Relaxed structures from a DFT study of RuCp2 adsorbed on Ru(0001) precovered with 3.8 NH per nm²

They can include metastable forms and reference structures, such as a clean host or a free molecule. Learned potentials proposed many of the starting structures, and made any amorphous part.

A slab (C10H16N6Ru101), relaxed in rev-vdW-DF2 with the first 50 atoms held:
133
Lattice="13.5531 0 0 -6.7765 11.7373 0 0 0 27.5" pbc="T T F"
Ru 0 1.565 6
Ru 2.711 1.565 6
Ru 5.421 1.565 6
Ru 8.132 1.565 6
Ru 10.842 1.565 6
Ru -1.355 3.912 6
Ru 1.355 3.912 6
Ru 4.066 3.912 6
Ru 6.777 3.912 6
Ru 9.487 3.912 6
Ru -2.711 6.26 6
Ru 0 6.26 6
Ru 2.711 6.26 6
Ru 5.421 6.26 6
Ru 8.132 6.26 6
Ru -4.066 8.607 6
Ru -1.355 8.607 6
Ru 1.355 8.607 6
Ru 4.066 8.607 6
Ru 6.776 8.607 6
Ru -5.421 10.955 6
Ru -2.711 10.955 6
Ru 0 10.955 6
Ru 2.711 10.955 6
Ru 5.421 10.955 6
Ru 1.355 0.782 8.138
Ru 4.066 0.782 8.138
Ru 6.777 0.782 8.138
Ru 9.487 0.782 8.138
Ru 12.198 0.782 8.138
Ru 0 3.13 8.138
Ru 2.711 3.13 8.138
Ru 5.421 3.13 8.138
Ru 8.132 3.13 8.138
Ru 10.843 3.13 8.138
Ru -1.355 5.477 8.138
Ru 1.355 5.477 8.138
Ru 4.066 5.477 8.138
Ru 6.777 5.477 8.138
Ru 9.487 5.477 8.138
Ru -2.711 7.825 8.138
Ru 0 7.825 8.138
Ru 2.711 7.825 8.138
Ru 5.421 7.825 8.138
Ru 8.132 7.825 8.138
Ru -4.066 10.172 8.138
Ru -1.355 10.172 8.138
Ru 1.355 10.172 8.138
Ru 4.066 10.172 8.138
Ru 6.777 10.172 8.138
Ru 9.484 3.903 10.242
Ru 6.775 8.61 10.224
Ru -2.71 10.953 10.244
Ru -0.005 1.572 10.271
Ru 2.726 1.573 10.293
Ru 5.417 1.562 10.292
Ru 8.146 1.592 10.296
Ru 10.844 1.566 10.275
Ru -1.352 3.908 10.293
Ru 1.363 3.921 10.255
Ru 4.068 3.896 10.285
Ru 6.786 3.903 10.258
Ru -2.714 6.247 10.267
Ru 0.015 6.261 10.254
Ru 2.687 6.256 10.288
Ru 5.433 6.277 10.281
Ru 8.13 6.261 10.299
Ru -4.083 8.612 10.282
Ru -1.344 8.617 10.285
Ru 1.35 8.61 10.276
Ru 4.086 8.614 10.29
Ru -5.423 10.931 10.289
Ru -0.008 10.937 10.279
Ru 5.427 10.941 10.294
Ru 2.705 10.951 10.266
Ru 1.311 0.742 12.326
Ru 6.793 0.789 12.316
Ru 12.253 0.805 12.324
Ru 4.057 5.532 12.325
Ru -2.767 7.793 12.322
Ru 2.764 7.797 12.321
Ru 9.487 0.768 12.351
Ru 4.068 0.857 12.419
Ru -0.059 3.058 12.415
Ru 2.783 3.083 12.419
Ru 5.351 3.089 12.416
Ru 10.909 3.116 12.397
Ru -1.377 5.498 12.376
Ru 6.744 5.492 12.384
Ru 9.525 5.561 12.413
Ru 5.357 7.76 12.416
Ru 8.201 7.782 12.417
Ru -0.016 7.892 12.403
Ru -1.301 10.128 12.406
Ru -4.063 10.168 12.387
Ru 1.333 10.159 12.36
Ru 4.043 10.181 12.365
Ru 6.797 10.241 12.414
Ru 8.131 3.118 12.474
Ru 1.383 5.495 12.481
N 1.371 3.813 13.618
N 6.684 3.923 13.645
N 9.576 3.948 13.633
N -0.054 6.333 13.644
N 6.769 8.598 13.582
N -2.679 10.965 13.609
H 1.348 3.77 14.643
H 6.805 8.572 14.607
H -2.694 10.964 14.634
H 6.662 3.967 14.67
H 9.579 4.048 14.655
H -0.106 6.312 14.668
C 1.605 11.559 14.73
H 7.414 0.323 14.795
C 9.681 0.478 14.755
C 3.26 9.888 14.823
C 1.822 10.122 14.794
C 3.926 11.178 14.801
H 9.859 1.546 14.864
H 3.737 8.919 14.948
H 1.05 9.364 14.909
H 4.995 11.354 14.903
Ru 2.66 11.044 16.602
C 9.701 0.53 18.39
H 7.448 0.57 18.355
H 9.966 1.585 18.373
H 0.861 9.602 18.41
C 3.084 9.953 18.441
C 1.694 10.301 18.411
C 3.846 11.171 18.428
H 4.93 11.246 18.445
C 1.594 11.732 18.378
H 3.49 8.945 18.471

A slab (C10H16N6Ru101), relaxed in rev-vdW-DF2 with the first 50 atoms held:
133
Lattice="13.5531 0 0 -6.7765 11.7373 0 0 0 27.5" pbc="T T F"
Ru 0 1.565 6
Ru 2.711 1.565 6
Ru 5.421 1.565 6
Ru 8.132 1.565 6
Ru 10.842 1.565 6
Ru -1.355 3.912 6
Ru 1.355 3.912 6
Ru 4.066 3.912 6
Ru 6.777 3.912 6
Ru 9.487 3.912 6
Ru -2.711 6.26 6
Ru 0 6.26 6
Ru 2.711 6.26 6
Ru 5.421 6.26 6
Ru 8.132 6.26 6
Ru -4.066 8.607 6
Ru -1.355 8.607 6
Ru 1.355 8.607 6
Ru 4.066 8.607 6
Ru 6.776 8.607 6
Ru -5.421 10.955 6
Ru -2.711 10.955 6
Ru 0 10.955 6
Ru 2.711 10.955 6
Ru 5.421 10.955 6
Ru 1.355 0.782 8.138
Ru 4.066 0.782 8.138
Ru 6.777 0.782 8.138
Ru 9.487 0.782 8.138
Ru 12.198 0.782 8.138
Ru 0 3.13 8.138
Ru 2.711 3.13 8.138
Ru 5.421 3.13 8.138
Ru 8.132 3.13 8.138
Ru 10.843 3.13 8.138
Ru -1.355 5.477 8.138
Ru 1.355 5.477 8.138
Ru 4.066 5.477 8.138
Ru 6.777 5.477 8.138
Ru 9.487 5.477 8.138
Ru -2.711 7.825 8.138
Ru 0 7.825 8.138
Ru 2.711 7.825 8.138
Ru 5.421 7.825 8.138
Ru 8.132 7.825 8.138
Ru -4.066 10.172 8.138
Ru -1.355 10.172 8.138
Ru 1.355 10.172 8.138
Ru 4.066 10.172 8.138
Ru 6.777 10.172 8.138
Ru 2.713 1.563 10.247
Ru 0 6.262 10.247
Ru -0.001 10.954 10.226
Ru 5.422 10.958 10.228
Ru 0 1.543 10.293
Ru 5.425 1.543 10.294
Ru 8.12 1.554 10.28
Ru 10.861 1.56 10.282
Ru -1.361 3.927 10.271
Ru 1.367 3.921 10.294
Ru 4.058 3.917 10.283
Ru 6.786 3.936 10.282
Ru 9.494 3.919 10.271
Ru -2.71 6.244 10.298
Ru 2.712 6.241 10.295
Ru 8.129 6.244 10.251
Ru 5.432 6.25 10.26
Ru -4.074 8.601 10.26
Ru -1.334 8.62 10.292
Ru 1.342 8.62 10.29
Ru 4.076 8.625 10.28
Ru 6.78 8.61 10.297
Ru 2.711 10.949 10.302
Ru -5.434 10.953 10.277
Ru -2.691 10.96 10.287
Ru 9.491 0.833 12.324
Ru -0.049 3.095 12.326
Ru 5.486 3.114 12.33
Ru 8.124 3.076 12.336
Ru 10.853 3.13 12.347
Ru -2.699 7.887 12.325
Ru 2.714 7.889 12.329
Ru -4.063 10.112 12.332
Ru 1.358 0.776 12.39
Ru 4.073 0.783 12.392
Ru 6.773 0.884 12.423
Ru 12.207 0.867 12.421
Ru 2.711 3.209 12.417
Ru -1.426 5.43 12.418
Ru 1.428 5.433 12.423
Ru 3.995 5.438 12.424
Ru 9.561 5.439 12.416
Ru 0.001 7.825 12.393
Ru 5.394 7.827 12.376
Ru 8.162 7.918 12.411
Ru -1.424 10.14 12.419
Ru 1.431 10.124 12.423
Ru 3.994 10.122 12.419
Ru 6.845 10.141 12.407
Ru 6.776 5.447 12.481
N 2.712 1.603 13.623
N -0.001 6.217 13.6
N 5.333 6.269 13.648
N 8.225 6.301 13.613
N 0.008 10.971 13.568
N 5.414 10.957 13.561
H 2.721 1.613 14.65
H -0.006 6.204 14.626
H 8.238 6.346 14.639
H 5.438 10.936 14.603
H -0.001 10.977 14.594
H 5.318 6.315 14.674
H 7.219 9.152 15.225
H 4.532 8.794 15.334
H -0.092 1.175 15.409
H 10.785 0.84 15.584
C 6.624 9.063 16.135
C 5.2 8.873 16.192
C 12.904 0.996 16.329
C 11.484 0.813 16.419
Ru 5.716 10.756 17.2
C 7.119 9.102 17.479
C 4.819 8.795 17.571
C -0.109 0.933 17.654
C 11.147 0.636 17.8
H 8.158 9.228 17.772
H 0.938 1.043 17.924
H 3.81 8.647 17.947
H 10.147 0.483 18.199
C 6.004 8.935 18.366
C 12.358 0.712 18.564
H 6.049 8.916 19.452
H 12.439 0.621 19.644

A slab (C10H16N6Ru101), relaxed in rev-vdW-DF2 with the first 50 atoms held:
133
Lattice="13.5531 0 0 -6.7765 11.7373 0 0 0 27.5" pbc="T T F"
Ru 0 1.565 6
Ru 2.711 1.565 6
Ru 5.421 1.565 6
Ru 8.132 1.565 6
Ru 10.842 1.565 6
Ru -1.355 3.912 6
Ru 1.355 3.912 6
Ru 4.066 3.912 6
Ru 6.777 3.912 6
Ru 9.487 3.912 6
Ru -2.711 6.26 6
Ru 0 6.26 6
Ru 2.711 6.26 6
Ru 5.421 6.26 6
Ru 8.132 6.26 6
Ru -4.066 8.607 6
Ru -1.355 8.607 6
Ru 1.355 8.607 6
Ru 4.066 8.607 6
Ru 6.776 8.607 6
Ru -5.421 10.955 6
Ru -2.711 10.955 6
Ru 0 10.955 6
Ru 2.711 10.955 6
Ru 5.421 10.955 6
Ru 1.355 0.782 8.138
Ru 4.066 0.782 8.138
Ru 6.777 0.782 8.138
Ru 9.487 0.782 8.138
Ru 12.198 0.782 8.138
Ru 0 3.13 8.138
Ru 2.711 3.13 8.138
Ru 5.421 3.13 8.138
Ru 8.132 3.13 8.138
Ru 10.843 3.13 8.138
Ru -1.355 5.477 8.138
Ru 1.355 5.477 8.138
Ru 4.066 5.477 8.138
Ru 6.777 5.477 8.138
Ru 9.487 5.477 8.138
Ru -2.711 7.825 8.138
Ru 0 7.825 8.138
Ru 2.711 7.825 8.138
Ru 5.421 7.825 8.138
Ru 8.132 7.825 8.138
Ru -4.066 10.172 8.138
Ru -1.355 10.172 8.138
Ru 1.355 10.172 8.138
Ru 4.066 10.172 8.138
Ru 6.777 10.172 8.138
Ru 0.004 1.565 10.224
Ru 8.127 1.571 10.241
Ru 6.775 8.608 10.244
Ru 2.698 1.567 10.294
Ru 5.424 1.566 10.277
Ru 10.848 1.567 10.299
Ru -1.344 3.894 10.28
Ru 1.353 3.89 10.29
Ru 4.07 3.918 10.267
Ru 6.794 3.888 10.301
Ru 9.478 3.906 10.258
Ru -2.719 6.266 10.283
Ru 0.015 6.283 10.29
Ru 2.72 6.263 10.274
Ru 5.416 6.275 10.279
Ru 8.136 6.266 10.293
Ru -4.062 8.591 10.293
Ru -1.349 8.595 10.256
Ru 1.35 8.593 10.254
Ru 4.07 8.591 10.285
Ru -5.435 10.966 10.286
Ru -2.698 10.955 10.272
Ru 0.002 10.952 10.294
Ru 2.703 10.964 10.267
Ru 5.439 10.968 10.284
Ru 4.068 0.725 12.323
Ru 1.31 5.446 12.322
Ru -1.296 5.456 12.325
Ru 6.779 5.46 12.314
Ru -4.074 10.232 12.326
Ru 4.074 10.237 12.322
Ru 1.409 0.727 12.409
Ru 6.734 0.733 12.398
Ru 9.546 0.708 12.413
Ru 12.132 0.744 12.419
Ru 2.734 3.144 12.364
Ru 5.411 3.14 12.368
Ru -0.021 3.215 12.416
Ru 10.87 3.152 12.382
Ru 4.08 5.505 12.353
Ru 9.493 5.554 12.414
Ru -2.785 7.784 12.419
Ru 2.78 7.804 12.405
Ru 5.361 7.798 12.405
Ru 8.204 7.786 12.42
Ru 1.389 10.178 12.378
Ru 6.777 10.171 12.387
Ru -1.382 10.259 12.413
Ru 8.127 3.137 12.474
Ru 0.011 7.793 12.48
N 8.12 1.47 13.632
N 0.003 1.574 13.582
N 9.545 3.987 13.65
N -1.442 8.642 13.614
N 1.454 8.617 13.65
N 6.777 8.572 13.608
H -0.048 1.559 14.607
H 6.78 8.583 14.633
H -1.469 8.681 14.639
H 8.186 1.425 14.655
H 9.593 3.982 14.674
H 1.46 8.669 14.674
C 3.359 2.878 14.794
C 4.818 2.9 14.784
C 2.891 4.254 14.777
C 5.243 4.291 14.761
H 6.269 4.647 14.845
C 4.053 5.128 14.781
H 2.748 1.987 14.914
H 5.457 2.028 14.903
H 1.855 4.578 14.869
H 4.037 6.213 14.887
Ru 4.084 3.908 16.602
H 5.275 1.935 18.417
H 2.577 2.171 18.416
C 4.715 2.867 18.413
C 3.289 2.992 18.414
C 5.276 4.189 18.407
C 2.964 4.39 18.409
H 6.335 4.435 18.409
H 1.963 4.815 18.413
C 4.193 5.128 18.407
H 4.288 6.211 18.402

A slab (C10H16N6Ru101), relaxed in rev-vdW-DF2 with the first 50 atoms held:
133
Lattice="13.5531 0 0 -6.7765 11.7373 0 0 0 27.5" pbc="T T F"
Ru 0 1.565 6
Ru 2.711 1.565 6
Ru 5.421 1.565 6
Ru 8.132 1.565 6
Ru 10.842 1.565 6
Ru -1.355 3.912 6
Ru 1.355 3.912 6
Ru 4.066 3.912 6
Ru 6.777 3.912 6
Ru 9.487 3.912 6
Ru -2.711 6.26 6
Ru 0 6.26 6
Ru 2.711 6.26 6
Ru 5.421 6.26 6
Ru 8.132 6.26 6
Ru -4.066 8.607 6
Ru -1.355 8.607 6
Ru 1.355 8.607 6
Ru 4.066 8.607 6
Ru 6.776 8.607 6
Ru -5.421 10.955 6
Ru -2.711 10.955 6
Ru 0 10.955 6
Ru 2.711 10.955 6
Ru 5.421 10.955 6
Ru 1.355 0.782 8.138
Ru 4.066 0.782 8.138
Ru 6.777 0.782 8.138
Ru 9.487 0.782 8.138
Ru 12.198 0.782 8.138
Ru 0 3.13 8.138
Ru 2.711 3.13 8.138
Ru 5.421 3.13 8.138
Ru 8.132 3.13 8.138
Ru 10.843 3.13 8.138
Ru -1.355 5.477 8.138
Ru 1.355 5.477 8.138
Ru 4.066 5.477 8.138
Ru 6.777 5.477 8.138
Ru 9.487 5.477 8.138
Ru -2.711 7.825 8.138
Ru 0 7.825 8.138
Ru 2.711 7.825 8.138
Ru 5.421 7.825 8.138
Ru 8.132 7.825 8.138
Ru -4.066 10.172 8.138
Ru -1.355 10.172 8.138
Ru 1.355 10.172 8.138
Ru 4.066 10.172 8.138
Ru 6.777 10.172 8.138
Ru 2.713 1.562 10.246
Ru -0.001 6.262 10.245
Ru -0.001 10.954 10.226
Ru 5.423 10.957 10.23
Ru -0.001 1.541 10.293
Ru 5.425 1.543 10.293
Ru 8.119 1.554 10.281
Ru 10.862 1.56 10.283
Ru -1.361 3.927 10.271
Ru 1.367 3.919 10.29
Ru 4.059 3.914 10.279
Ru 6.786 3.937 10.284
Ru 9.493 3.918 10.27
Ru -2.709 6.244 10.298
Ru 2.711 6.243 10.291
Ru 8.129 6.244 10.252
Ru 5.434 6.251 10.26
Ru -4.074 8.6 10.262
Ru -1.335 8.62 10.291
Ru 1.342 8.62 10.288
Ru 4.077 8.625 10.282
Ru 6.78 8.61 10.299
Ru 2.711 10.949 10.302
Ru -5.435 10.952 10.28
Ru -2.691 10.96 10.288
Ru 9.492 0.833 12.324
Ru -0.049 3.094 12.326
Ru 5.486 3.114 12.331
Ru 8.124 3.077 12.337
Ru 10.854 3.131 12.347
Ru -2.698 7.887 12.325
Ru 2.713 7.889 12.327
Ru -4.062 10.112 12.333
Ru 1.355 0.776 12.391
Ru 4.073 0.784 12.392
Ru 6.772 0.883 12.423
Ru 12.208 0.868 12.424
Ru 2.711 3.209 12.413
Ru -1.421 5.433 12.421
Ru 1.423 5.433 12.415
Ru 3.989 5.434 12.408
Ru 9.566 5.436 12.412
Ru 0.002 7.823 12.393
Ru 5.392 7.837 12.383
Ru 8.163 7.921 12.414
Ru -1.424 10.14 12.418
Ru 1.43 10.126 12.421
Ru 3.994 10.123 12.423
Ru 6.842 10.139 12.418
Ru 6.775 5.446 12.486
N 2.71 1.604 13.621
N 0.007 6.22 13.605
N 5.311 6.27 13.63
N 8.238 6.299 13.606
N 0.007 10.97 13.567
N 5.41 10.961 13.58
H 2.711 1.607 14.647
H 0.019 6.215 14.632
H 8.286 6.342 14.631
H -0.003 10.974 14.594
H 5.408 10.965 14.606
H 5.216 6.314 14.663
H 3.097 7.857 15.149
H 3.016 5.155 15.344
H 6.815 7.818 15.621
H 6.761 5.084 15.821
C 3.009 7.284 16.073
C 2.97 5.853 16.179
C 6.666 7.234 16.53
C 6.635 5.798 16.634
Ru 4.707 6.612 17.29
C 2.894 7.83 17.393
C 2.833 5.517 17.565
H 2.884 8.887 17.647
C 6.474 7.774 17.843
H 2.768 4.512 17.975
C 6.422 5.461 18.01
H 6.456 8.83 18.101
C 2.786 6.738 18.316
H 6.359 4.454 18.415
C 6.323 6.68 18.756
H 2.682 6.822 19.395
H 6.166 6.762 19.829

A slab (C10H16N6Ru101), relaxed in rev-vdW-DF2 with the first 50 atoms held:
133
Lattice="13.5531 0 0 -6.7765 11.7373 0 0 0 27.5" pbc="T T F"
Ru 0 1.565 6
Ru 2.711 1.565 6
Ru 5.421 1.565 6
Ru 8.132 1.565 6
Ru 10.842 1.565 6
Ru -1.355 3.912 6
Ru 1.355 3.912 6
Ru 4.066 3.912 6
Ru 6.777 3.912 6
Ru 9.487 3.912 6
Ru -2.711 6.26 6
Ru 0 6.26 6
Ru 2.711 6.26 6
Ru 5.421 6.26 6
Ru 8.132 6.26 6
Ru -4.066 8.607 6
Ru -1.355 8.607 6
Ru 1.355 8.607 6
Ru 4.066 8.607 6
Ru 6.776 8.607 6
Ru -5.421 10.955 6
Ru -2.711 10.955 6
Ru 0 10.955 6
Ru 2.711 10.955 6
Ru 5.421 10.955 6
Ru 1.355 0.782 8.138
Ru 4.066 0.782 8.138
Ru 6.777 0.782 8.138
Ru 9.487 0.782 8.138
Ru 12.198 0.782 8.138
Ru 0 3.13 8.138
Ru 2.711 3.13 8.138
Ru 5.421 3.13 8.138
Ru 8.132 3.13 8.138
Ru 10.843 3.13 8.138
Ru -1.355 5.477 8.138
Ru 1.355 5.477 8.138
Ru 4.066 5.477 8.138
Ru 6.777 5.477 8.138
Ru 9.487 5.477 8.138
Ru -2.711 7.825 8.138
Ru 0 7.825 8.138
Ru 2.711 7.825 8.138
Ru 5.421 7.825 8.138
Ru 8.132 7.825 8.138
Ru -4.066 10.172 8.138
Ru -1.355 10.172 8.138
Ru 1.355 10.172 8.138
Ru 4.066 10.172 8.138
Ru 6.777 10.172 8.138
Ru 2.713 1.563 10.246
Ru -0.001 6.262 10.246
Ru -0.001 10.954 10.226
Ru 5.422 10.958 10.229
Ru -0.001 1.542 10.293
Ru 5.425 1.543 10.294
Ru 8.119 1.554 10.281
Ru 10.861 1.56 10.283
Ru -1.361 3.927 10.271
Ru 1.367 3.921 10.293
Ru 4.058 3.917 10.282
Ru 6.786 3.936 10.282
Ru 9.494 3.919 10.27
Ru -2.711 6.244 10.298
Ru 2.711 6.241 10.295
Ru 8.129 6.244 10.251
Ru 5.432 6.25 10.26
Ru -4.074 8.601 10.262
Ru -1.334 8.621 10.292
Ru 1.342 8.62 10.29
Ru 4.076 8.624 10.279
Ru 6.781 8.61 10.298
Ru 2.711 10.949 10.302
Ru -5.434 10.953 10.277
Ru -2.691 10.96 10.287
Ru 9.491 0.832 12.325
Ru -0.049 3.095 12.326
Ru 5.486 3.114 12.33
Ru 8.124 3.077 12.336
Ru 10.853 3.131 12.347
Ru -2.699 7.887 12.325
Ru 2.713 7.889 12.329
Ru -4.063 10.112 12.333
Ru 1.359 0.778 12.388
Ru 4.073 0.784 12.393
Ru 6.773 0.884 12.423
Ru 12.206 0.867 12.421
Ru 2.711 3.21 12.415
Ru -1.427 5.43 12.418
Ru 1.427 5.433 12.422
Ru 3.993 5.438 12.422
Ru 9.56 5.439 12.415
Ru 0.001 7.825 12.394
Ru 5.393 7.827 12.376
Ru 8.161 7.92 12.414
Ru -1.424 10.141 12.419
Ru 1.43 10.124 12.422
Ru 3.994 10.122 12.416
Ru 6.845 10.141 12.41
Ru 6.774 5.447 12.482
N 2.712 1.606 13.624
N -0.001 6.217 13.599
N 5.328 6.269 13.648
N 8.225 6.299 13.614
N 0.008 10.972 13.568
N 5.411 10.957 13.56
H 2.723 1.632 14.65
H -0.003 6.203 14.626
H 8.243 6.336 14.64
H 5.423 10.934 14.602
H -0.002 10.98 14.594
H 5.301 6.316 14.674
H 6.464 8.697 15.197
H 0.508 0.608 15.338
H 3.817 9.238 15.42
H 11.446 1.251 15.578
C 5.912 8.804 16.132
C -0.047 0.664 16.274
C 4.511 9.105 16.25
C 12.115 0.994 16.398
Ru 5.681 10.707 17.198
C 6.451 8.68 17.454
C 0.474 0.436 17.589
C 4.189 9.168 17.645
H 7.485 8.454 17.705
H 1.5 0.172 17.834
C 11.776 0.966 17.79
H 3.207 9.369 18.064
H 10.798 1.179 18.212
C 5.386 8.903 18.389
C 12.958 0.624 18.527
H 5.474 8.876 19.472
H 13.032 0.527 19.607
